Relaxed structures from a DFT study of the etch step HBr(g) → Br (held as an anion, near the surface but with no covalent bond to it) + H (on 1 O) (HBr splitting its H-Br bond, starting over Ga and O) on amorphous InGaZnO4 with 6.9 OH per nm²

They can include metastable forms and reference structures, such as a clean host or a free molecule. Learned potentials proposed many of the starting structures, and made any amorphous part.

A slab (BrGa12H15In12O55Zn12), relaxed in r2SCAN+rVV10 with the first 49 atoms held:
107
Lattice="10.829 0 0 0.3179 10.7511 0 0 0 27.5" pbc="T T F"
H 6.159 1.301 6.038
H 9.985 6.903 6
O 6.706 1.677 6.732
H 1.831 8.44 6.737
O 10.09 6.826 6.95
O 8.868 9.608 7.05
H 6.772 5.285 7.134
O 2.513 8.651 7.381
H 3.297 10.146 7.561
Zn 3.717 7.121 7.902
Zn 6.086 3.032 8.03
O 6.423 4.947 7.963
O 2.601 5.678 8.016
In 7.698 0.346 8.124
Zn 0.766 6.134 8.088
Ga 9.493 8.29 8.071
O 3.888 10.652 8.162
O 5.386 7.717 8.442
O 4.489 2.702 9.114
O 0.259 7.92 9.051
O 1.716 3.176 9.243
Zn 1.709 9.127 9.236
Ga 4.83 9.322 9.173
O 7.258 2.042 9.269
In 2.622 1.39 9.402
H 9.552 5.044 9.396
O 10.501 5.272 9.447
O 6.345 10.305 9.376
O 8.415 7.617 9.45
In 3.377 4.463 9.578
In 6.727 6.307 9.645
O 9.246 10.389 9.787
O 0.994 0.127 9.881
O 3.435 8.629 10.243
In 5.629 1.426 10.6
O 8.09 4.944 10.619
O 4.987 5.459 10.582
Ga 10.218 0.599 10.681
O 9.913 2.411 10.734
Zn 8.079 2.971 10.749
In 10.23 7.105 10.838
In 7.68 9.351 10.783
In 0.573 3.853 10.89
O 3.678 0.929 11.12
O 2.184 5.177 11.183
Zn 4.381 7.154 11.381
O 6.287 7.765 11.385
O 6.467 2.804 11.964
Zn 2.419 8.977 11.968
O 0.567 8.553 11.771
O 6.57 0.067 11.959
O 1.486 2.381 12.172
O 10.402 5.556 12.215
Zn 5.705 4.57 12.288
Ga 8.677 5.009 12.43
O 8.781 8.321 12.429
O 9.925 0.349 12.519
Ga 2.851 1.192 12.851
O 3.295 7.334 12.905
Ga 10.314 9.336 13.044
Ga 7.135 7.565 13.098
O 7.194 5.735 13.237
In 2.405 5.417 13.299
O 3.019 10.125 13.306
O 8.949 3.441 13.373
In 10.684 2.12 13.493
In 6.487 1.179 13.613
O 4.296 4.545 13.633
O 4.398 1.59 13.869
Zn 4.121 8.679 14.111
O 6.019 8.563 14.152
O 1.582 1.338 14.479
O 0.967 4.18 14.603
O 11.087 9.296 14.667
Ga 4.67 3.169 14.758
O 6.522 2.846 14.955
O 7.501 0.011 15.054
Ga 8.303 3.281 15.099
Zn 1.889 10.266 15.205
O 2.213 6.34 15.326
O 8.274 7.802 15.402
O 9.723 2.127 15.503
H 2.471 7.263 15.575
Ga 7.033 9.191 15.567
O 3.123 8.813 15.794
Ga 0.736 5.453 15.93
Zn 10.16 8.447 16.028
In 1.402 2.498 16.145
O 3.535 3.121 16.244
Zn 8.726 0.71 16.434
O 8.233 4.635 16.389
O 10.32 6.577 16.602
H 3.692 8.979 16.557
Ga 8.451 6.478 16.684
H 3.663 3.829 16.884
O 1.359 0.616 17.04
O 6.1 9.178 17.123
H 7.885 4.179 17.184
O 9.871 9.904 17.283
O 1.046 4.208 17.357
H 0.573 0.332 17.524
H 6.174 10.019 17.589
H 0.389 4.202 18.062
H 7.021 7.585 18.099
H 9.456 9.706 18.129
Br 7.638 1.956 18.183
O 7.599 6.812 18.208

A slab (BrGa12H15In12O55Zn12), relaxed in r2SCAN+rVV10 with the first 49 atoms held:
107
Lattice="10.829 0 0 0.3179 10.7511 0 0 0 27.5" pbc="T T F"
H 6.159 1.301 6.038
H 9.985 6.903 6
O 6.706 1.677 6.732
H 1.831 8.44 6.737
O 10.09 6.826 6.95
O 8.868 9.608 7.05
H 6.772 5.285 7.134
O 2.513 8.651 7.381
H 3.297 10.146 7.561
Zn 3.717 7.121 7.902
Zn 6.086 3.032 8.03
O 6.423 4.947 7.963
O 2.601 5.678 8.016
In 7.698 0.346 8.124
Zn 0.766 6.134 8.088
Ga 9.493 8.29 8.071
O 3.888 10.652 8.162
O 5.386 7.717 8.442
O 4.489 2.702 9.114
O 0.259 7.92 9.051
O 1.716 3.176 9.243
Zn 1.709 9.127 9.236
Ga 4.83 9.322 9.173
O 7.258 2.042 9.269
In 2.622 1.39 9.402
H 9.552 5.044 9.396
O 10.501 5.272 9.447
O 6.345 10.305 9.376
O 8.415 7.617 9.45
In 3.377 4.463 9.578
In 6.727 6.307 9.645
O 9.246 10.389 9.787
O 0.994 0.127 9.881
O 3.435 8.629 10.243
In 5.629 1.426 10.6
O 8.09 4.944 10.619
O 4.987 5.459 10.582
Ga 10.218 0.599 10.681
O 9.913 2.411 10.734
Zn 8.079 2.971 10.749
In 10.23 7.105 10.838
In 7.68 9.351 10.783
In 0.573 3.853 10.89
O 3.678 0.929 11.12
O 2.184 5.177 11.183
Zn 4.381 7.154 11.381
O 6.287 7.765 11.385
O 6.467 2.804 11.964
Zn 2.419 8.977 11.968
O 0.558 8.516 11.876
O 6.569 0.07 11.964
O 1.55 2.375 12.138
O 10.402 5.539 12.206
Zn 5.665 4.557 12.272
Ga 8.68 4.985 12.428
O 8.761 8.32 12.447
O 9.974 0.342 12.525
Ga 2.906 1.194 12.881
O 3.292 7.308 12.902
Ga 7.111 7.563 13.072
Ga 10.271 9.336 13.089
O 8.941 3.334 13.221
O 7.194 5.731 13.222
In 2.31 5.417 13.277
O 3.064 10.104 13.318
In 10.762 2.164 13.456
In 6.502 1.217 13.612
O 4.298 4.644 13.679
O 4.44 1.713 13.899
O 5.976 8.446 14.201
Zn 4.071 8.603 14.168
O 1.621 1.288 14.463
O 0.964 4.024 14.544
Ga 4.808 3.299 14.816
O 1.221 6.554 14.753
O 10.737 9.543 14.856
O 6.649 2.854 15.011
Ga 8.43 3.333 15.017
O 7.769 10.672 14.968
H 5.753 5.814 15.074
H 1.726 7.245 15.23
Zn 1.818 10.244 15.198
O 9.731 2.071 15.439
O 8.245 7.75 15.535
Ga 6.981 9.15 15.6
O 9.074 4.943 15.674
Ga 0.175 5.292 15.745
O 2.857 8.652 15.715
Zn 9.195 0.286 15.752
O 6.026 5.564 15.968
In 1.562 2.524 16.093
Zn 10.028 8.339 16.238
O 3.637 3.219 16.282
Ga 7.733 6.126 16.26
H 3.296 8.744 16.568
H 3.765 3.95 16.898
O 1.372 0.633 16.995
O 10.765 6.75 17
O 6.052 9.314 17.131
O 0.827 4.147 17.208
O 9.711 9.94 17.35
H 0.682 0.433 17.637
H 6.124 8.526 17.68
H 10.242 6.518 17.782
H 0.236 4.027 17.957
H 8.964 9.905 17.955
Br 7.921 6.277 18.61

A slab (BrGa12H15In12O55Zn12), relaxed in r2SCAN+rVV10 with the first 49 atoms held:
107
Lattice="10.829 0 0 0.3179 10.7511 0 0 0 27.5" pbc="T T F"
H 6.159 1.301 6.038
H 9.985 6.903 6
O 6.706 1.677 6.732
H 1.831 8.44 6.737
O 10.09 6.826 6.95
O 8.868 9.608 7.05
H 6.772 5.285 7.134
O 2.513 8.651 7.381
H 3.297 10.146 7.561
Zn 3.717 7.121 7.902
Zn 6.086 3.032 8.03
O 6.423 4.947 7.963
O 2.601 5.678 8.016
In 7.698 0.346 8.124
Zn 0.766 6.134 8.088
Ga 9.493 8.29 8.071
O 3.888 10.652 8.162
O 5.386 7.717 8.442
O 4.489 2.702 9.114
O 0.259 7.92 9.051
O 1.716 3.176 9.243
Zn 1.709 9.127 9.236
Ga 4.83 9.322 9.173
O 7.258 2.042 9.269
In 2.622 1.39 9.402
H 9.552 5.044 9.396
O 10.501 5.272 9.447
O 6.345 10.305 9.376
O 8.415 7.617 9.45
In 3.377 4.463 9.578
In 6.727 6.307 9.645
O 9.246 10.389 9.787
O 0.994 0.127 9.881
O 3.435 8.629 10.243
In 5.629 1.426 10.6
O 8.09 4.944 10.619
O 4.987 5.459 10.582
Ga 10.218 0.599 10.681
O 9.913 2.411 10.734
Zn 8.079 2.971 10.749
In 10.23 7.105 10.838
In 7.68 9.351 10.783
In 0.573 3.853 10.89
O 3.678 0.929 11.12
O 2.184 5.177 11.183
Zn 4.381 7.154 11.381
O 6.287 7.765 11.385
O 6.467 2.804 11.964
Zn 2.419 8.977 11.968
O 0.553 8.519 11.879
O 6.565 0.064 11.975
O 1.547 2.368 12.136
O 10.405 5.54 12.202
Zn 5.663 4.556 12.275
Ga 8.686 4.982 12.426
O 9.967 0.338 12.527
O 8.754 8.314 12.473
Ga 2.906 1.195 12.886
O 3.293 7.314 12.897
Ga 7.098 7.54 13.05
Ga 10.274 9.334 13.103
O 8.94 3.328 13.209
O 7.194 5.717 13.214
In 2.306 5.425 13.275
O 3.076 10.105 13.315
In 10.759 2.163 13.456
In 6.5 1.222 13.619
O 4.295 4.653 13.676
O 4.438 1.725 13.909
O 5.982 8.361 14.224
Zn 4.071 8.604 14.177
O 1.611 1.285 14.466
O 0.974 4.037 14.535
O 1.189 6.58 14.717
Ga 4.815 3.321 14.818
O 10.713 9.547 14.876
O 6.653 2.861 15.012
Ga 8.428 3.37 15.006
O 7.74 10.671 15.011
H 5.782 5.898 15.163
H 1.699 7.262 15.205
Zn 1.823 10.252 15.231
O 9.718 2.093 15.436
O 9.07 5.008 15.601
Ga 6.888 9.168 15.63
Zn 9.181 0.302 15.738
Ga 0.163 5.317 15.722
O 2.835 8.638 15.707
O 8.162 7.828 15.882
O 6.053 5.535 16.018
In 1.562 2.545 16.087
O 3.644 3.233 16.289
Zn 10.02 8.391 16.321
Ga 7.742 6.106 16.402
H 3.341 8.723 16.526
H 3.765 3.981 16.888
O 5.6 9.405 16.877
O 1.415 0.658 17.013
O 10.771 6.77 16.995
O 0.785 4.159 17.19
H 5.565 10.304 17.215
O 9.84 10.049 17.387
H 0.677 0.448 17.598
H 10.297 6.496 17.795
H 0.159 4.029 17.91
H 9.174 10.042 18.08
Br 8.108 5.773 18.699
